Relaxed structures: Pna21 ZnGeN2(100) on P63mc BeO(10-10)

2 cells of ZnGeN2(100) on 6 of BeO(10-10), with [001] along [1-210]; the film is strained by +3.8% and +2.0% in the plane and −1.5% along its normal. The learned potential PET-MAD placed the film on the substrate, for up to three pairs of terminations. DFT then relaxed up to 6 Å on each side of the interface, with the rest of the substrate held and the rest of the film rigid, and the same atoms of each slab alone.

The interface (84 Be, 28 Ge, 56 N, 84 O and 28 Zn atoms), relaxed in r2SCAN+rVV10:
280
Lattice="5.3774 0 0 0 13.0987 0 0 0 48" pbc="T T F"
O 2.688 2.743 7.225
O 5.376 2.743 7.225
O 2.688 7.109 7.225
O 5.376 7.109 7.225
O 2.688 11.475 7.225
O 5.376 11.475 7.225
Be 2.687 4.226 7.447
Be 5.376 4.226 7.447
Be 2.687 8.592 7.447
Be 5.376 8.592 7.447
Be 2.687 12.959 7.447
Be 5.376 12.959 7.447
O 1.342 0.538 7.925
O 4.031 0.538 7.925
Be 1.344 2.197 7.859
Be 4.032 2.197 7.859
O 1.342 4.905 7.925
O 4.031 4.905 7.925
Be 1.344 6.563 7.859
Be 4.032 6.563 7.859
O 1.342 9.271 7.925
O 4.031 9.271 7.925
Be 1.344 10.929 7.859
Be 4.032 10.929 7.859
O 1.343 2.722 9.517
O 4.032 2.722 9.517
Be 1.344 4.351 9.548
Be 4.033 4.351 9.548
O 1.343 7.088 9.517
O 4.032 7.088 9.517
Be 1.344 8.717 9.548
Be 4.033 8.717 9.548
O 1.343 11.454 9.517
O 4.032 11.454 9.517
Be 1.344 13.084 9.548
Be 4.033 13.084 9.548
O 0 0.537 10.276
O 2.689 0.537 10.276
Be 0 2.193 10.269
Be 2.688 2.193 10.269
O 0 4.903 10.276
O 2.689 4.903 10.276
Be 0 6.559 10.269
Be 2.688 6.559 10.269
O 0 9.27 10.276
O 2.689 9.27 10.276
Be 0 10.925 10.269
Be 2.688 10.925 10.269
Be 0 0 11.83
Be 2.689 0 11.83
O 0 2.716 11.83
O 2.689 2.716 11.83
Be 0 4.366 11.83
Be 2.689 4.366 11.83
O 0 7.082 11.83
O 2.689 7.082 11.83
Be 0 8.732 11.83
Be 2.689 8.732 11.83
O 0 11.448 11.83
O 2.689 11.448 11.83
O 1.344 0.533 12.606
O 4.033 0.533 12.606
Be 1.344 2.183 12.606
Be 4.033 2.183 12.606
O 1.344 4.899 12.606
O 4.033 4.899 12.606
Be 1.344 6.549 12.606
Be 4.033 6.549 12.606
O 1.344 9.265 12.606
O 4.033 9.265 12.606
Be 1.344 10.915 12.606
Be 4.033 10.915 12.606
Be 1.344 0 14.159
Be 4.033 0 14.159
O 1.344 2.716 14.159
O 4.033 2.716 14.159
Be 1.344 4.366 14.159
Be 4.033 4.366 14.159
O 1.344 7.082 14.159
O 4.033 7.082 14.159
Be 1.344 8.732 14.159
Be 4.033 8.732 14.159
O 1.344 11.448 14.159
O 4.033 11.448 14.159
O 0 0.533 14.935
O 2.689 0.533 14.935
Be 0 2.183 14.935
Be 2.689 2.183 14.935
O 0 4.899 14.935
O 2.689 4.899 14.935
Be 0 6.549 14.935
Be 2.689 6.549 14.935
O 0 9.265 14.935
O 2.689 9.265 14.935
Be 0 10.915 14.935
Be 2.689 10.915 14.935
Be 0 0 16.487
Be 2.689 0 16.487
O 0 2.716 16.487
O 2.689 2.716 16.487
Be 0 4.366 16.487
Be 2.689 4.366 16.487
O 0 7.082 16.487
O 2.689 7.082 16.487
Be 0 8.732 16.487
Be 2.689 8.732 16.487
O 0 11.448 16.487
O 2.689 11.448 16.487
O 1.344 0.533 17.263
O 4.033 0.533 17.263
Be 1.344 2.183 17.263
Be 4.033 2.183 17.263
O 1.344 4.899 17.263
O 4.033 4.899 17.263
Be 1.344 6.549 17.263
Be 4.033 6.549 17.263
O 1.344 9.265 17.263
O 4.033 9.265 17.263
Be 1.344 10.915 17.263
Be 4.033 10.915 17.263
Be 1.337 0.017 18.843
Be 4.029 0.004 18.84
O 1.345 2.712 18.827
O 4.041 2.707 18.825
Be 1.344 4.368 18.821
Be 4.035 4.36 18.815
O 1.349 7.09 18.805
O 4.046 7.079 18.806
Be 1.342 8.75 18.815
Be 4.034 8.741 18.788
O 1.343 11.463 18.832
O 4.035 11.456 18.854
Be 0.032 6.533 19.549
Be 2.683 6.533 19.529
O 2.709 9.281 19.532
O 5.352 9.276 19.541
O 2.696 0.531 19.621
O 5.353 0.534 19.632
Be 0.021 2.18 19.602
Be 2.681 2.177 19.584
O 2.695 4.899 19.567
O 5.371 4.9 19.577
Be 0.03 10.911 19.602
Be 2.662 10.913 19.594
O 2.733 2.746 21.145
O 2.744 7.079 21.084
Be 2.696 8.714 21.096
Be 5.36 8.712 21.119
Be 2.578 0.003 21.233
O 5.373 2.755 21.204
Be 0.023 4.405 21.208
Be 2.663 4.404 21.188
O 0.006 7.076 21.155
O 2.663 11.448 21.248
O 0.04 11.449 21.259
Be 0.074 13.094 21.257
Be 4.058 6.393 21.5
Be 4.049 2.087 21.648
O 1.337 9.126 21.645
Be 4.046 10.826 21.567
O 1.321 0.677 21.85
O 1.341 5.003 21.821
O 4.021 4.936 21.919
Be 1.425 6.554 21.923
O 4.018 9.332 21.864
Be 1.396 2.268 22.026
O 3.99 0.54 22.06
Be 1.397 10.568 22.132
N 1.662 3.111 23.644
N 1.815 6.896 23.788
N 1.633 10.143 23.848
Zn 3.611 9.963 23.927
Ge 3.699 0.263 23.988
Zn 3.56 3.489 24.016
Ge 3.593 6.764 24.194
Zn 1.026 4.922 24.303
N 1.98 0.239 24.414
Ge 1.077 8.525 24.53
N 4.567 1.783 24.599
N 4.534 8.268 24.563
Ge 1.096 1.784 24.742
N 4.361 11.751 24.695
N 4.323 5.199 24.789
Zn 1.029 11.711 24.804
N 1.626 8.474 26.364
Zn 3.703 1.834 26.524
N 1.617 1.969 26.53
N 1.828 5.007 26.524
Ge 3.719 11.66 26.508
Ge 3.712 5.085 26.593
Zn 3.712 8.417 26.557
N 1.857 11.543 26.712
N 4.532 10.123 27.245
Ge 1.044 3.51 27.346
N 4.521 3.579 27.288
Zn 1.054 6.733 27.314
Ge 1.061 10.004 27.331
N 4.329 0.087 27.425
Zn 1.053 0.194 27.386
N 4.317 6.65 27.433
N 1.63 3.369 29.109
N 1.63 9.918 29.109
Ge 3.731 0.2 29.204
Zn 3.731 3.463 29.17
Ge 3.731 6.749 29.204
Zn 3.731 10.012 29.17
N 1.83 0.3 29.273
N 1.83 6.849 29.273
N 4.52 1.727 29.949
N 4.52 8.277 29.949
Ge 1.043 1.829 30.018
Ge 1.043 8.378 30.018
Zn 1.04 5.115 30.053
N 4.318 5.21 30.115
Zn 1.04 11.665 30.053
N 4.318 11.76 30.115
Zn 3.731 1.84 31.85
N 1.629 1.933 31.788
Zn 3.731 8.389 31.85
N 1.629 8.482 31.788
Ge 3.731 5.102 31.884
Ge 3.731 11.652 31.884
N 1.831 5.001 31.951
N 1.831 11.551 31.951
N 4.52 3.575 32.63
N 4.52 10.125 32.63
Zn 1.042 0.186 32.732
Ge 1.042 3.473 32.697
Zn 1.042 6.735 32.732
Ge 1.042 10.022 32.697
N 4.318 0.092 32.792
N 4.318 6.642 32.792
N 1.63 3.369 34.467
Zn 3.731 3.463 34.529
N 1.63 9.918 34.467
Zn 3.731 10.012 34.529
Ge 3.731 0.2 34.563
N 1.83 0.3 34.631
Ge 3.731 6.749 34.563
N 1.83 6.849 34.631
N 4.52 1.727 35.308
N 4.52 8.277 35.308
Ge 1.043 1.829 35.377
Zn 1.04 5.115 35.411
Ge 1.043 8.378 35.377
Zn 1.04 11.665 35.411
N 4.318 5.21 35.473
N 4.318 11.76 35.473
Zn 3.739 1.837 37.221
N 1.632 1.933 37.156
Zn 3.739 8.386 37.221
N 1.632 8.483 37.156
N 1.845 5.013 37.315
Ge 3.757 5.11 37.253
N 1.845 11.562 37.315
Ge 3.757 11.659 37.253
Zn 1.01 0.168 38.023
Ge 1.03 3.494 38.009
N 4.529 3.569 37.966
Zn 1.01 6.717 38.023
Ge 1.03 10.043 38.009
N 4.529 10.118 37.966
N 4.3 0.11 38.147
N 4.3 6.659 38.147
N 1.654 3.366 39.836
N 1.654 9.915 39.836
Ge 3.785 0.11 40.002
Zn 3.74 3.504 40.009
Ge 3.785 6.66 40.002
Zn 3.74 10.054 40.009
N 1.864 0.25 40.079
N 1.864 6.799 40.079
Ge 0.926 1.772 40.369
Ge 0.926 8.321 40.369
N 4.551 1.727 40.563
Zn 0.841 5.116 40.554
N 4.551 8.276 40.563
Zn 0.841 11.665 40.554
N 4.345 5.17 40.808
N 4.345 11.719 40.808

The strained slab of Pna21 ZnGeN2(100) alone (28 Ge, 56 N and 28 Zn atoms), relaxed in r2SCAN+rVV10:
112
Lattice="5.3774 0 0 0 13.0987 0 0 0 30.24" pbc="T T F"
N 1.675 3.419 6.604
N 1.675 9.968 6.605
N 1.872 0.306 6.871
Zn 3.554 3.478 6.869
N 1.872 6.855 6.871
Zn 3.554 10.027 6.869
Ge 3.628 0.269 7.029
Ge 3.629 6.818 7.029
N 4.567 1.787 7.358
Ge 1.11 1.927 7.412
Zn 1.065 5.084 7.396
N 4.566 8.337 7.358
Ge 1.11 8.477 7.411
Zn 1.065 11.633 7.396
N 4.362 5.228 7.583
N 4.361 11.777 7.582
N 1.626 1.93 9.273
N 1.626 8.479 9.272
Zn 3.71 1.87 9.387
Ge 3.731 5.099 9.398
Zn 3.71 8.419 9.387
Ge 3.731 11.648 9.398
N 1.857 5.017 9.451
N 1.857 11.566 9.452
N 4.546 3.578 10.097
N 4.545 10.128 10.096
Zn 1.064 0.198 10.185
Ge 1.078 3.478 10.158
Zn 1.065 6.747 10.184
Ge 1.078 10.027 10.158
N 4.335 0.104 10.258
N 4.335 6.653 10.258
N 1.644 3.378 11.939
N 1.644 9.927 11.939
Ge 3.745 0.209 12.034
Zn 3.745 3.472 12.001
Ge 3.745 6.759 12.034
Zn 3.745 10.021 12.001
N 1.844 0.309 12.103
N 1.844 6.858 12.103
N 4.534 1.737 12.78
Ge 1.057 1.838 12.848
N 4.534 8.286 12.78
Ge 1.057 8.387 12.848
Zn 1.054 5.125 12.883
N 4.332 5.22 12.945
Zn 1.054 11.674 12.883
N 4.332 11.769 12.945
N 1.643 1.942 14.618
N 1.643 8.492 14.618
Zn 3.745 1.849 14.68
Ge 3.745 5.111 14.715
Zn 3.745 8.399 14.68
Ge 3.745 11.661 14.715
N 1.845 5.011 14.782
N 1.845 11.56 14.782
Ge 1.056 3.482 15.527
N 4.534 3.585 15.461
Ge 1.056 10.032 15.527
N 4.534 10.134 15.461
N 4.332 0.102 15.623
Zn 1.056 0.195 15.562
Zn 1.056 6.745 15.562
N 4.332 6.651 15.623
N 1.644 3.378 17.298
N 1.644 9.927 17.298
Ge 3.745 0.209 17.393
Zn 3.745 3.472 17.359
Ge 3.745 6.759 17.393
Zn 3.745 10.021 17.359
N 1.844 0.309 17.462
N 1.844 6.858 17.462
N 4.534 1.737 18.138
N 4.534 8.286 18.138
Ge 1.057 1.838 18.207
Zn 1.054 5.125 18.242
Ge 1.057 8.387 18.207
Zn 1.054 11.674 18.242
N 4.332 5.22 18.304
N 4.332 11.769 18.304
N 1.646 1.943 19.986
N 1.646 8.492 19.986
Zn 3.753 1.846 20.052
N 1.859 5.022 20.145
Ge 3.771 5.119 20.084
Zn 3.753 8.395 20.052
N 1.859 11.572 20.145
Ge 3.771 11.669 20.084
Ge 1.044 3.503 20.839
N 4.543 3.578 20.797
Ge 1.044 10.052 20.839
N 4.543 10.128 20.797
Zn 1.024 0.177 20.853
Zn 1.024 6.726 20.853
N 4.314 0.119 20.977
N 4.314 6.669 20.977
N 1.668 3.375 22.666
N 1.668 9.925 22.666
Ge 3.799 0.12 22.832
Zn 3.754 3.514 22.84
Ge 3.799 6.669 22.832
Zn 3.754 10.063 22.84
N 1.878 0.259 22.91
N 1.878 6.808 22.91
Ge 0.94 1.781 23.199
Ge 0.94 8.33 23.199
N 4.565 1.736 23.393
Zn 0.855 5.125 23.384
N 4.565 8.286 23.393
Zn 0.855 11.674 23.384
N 4.359 5.179 23.638
N 4.359 11.729 23.638
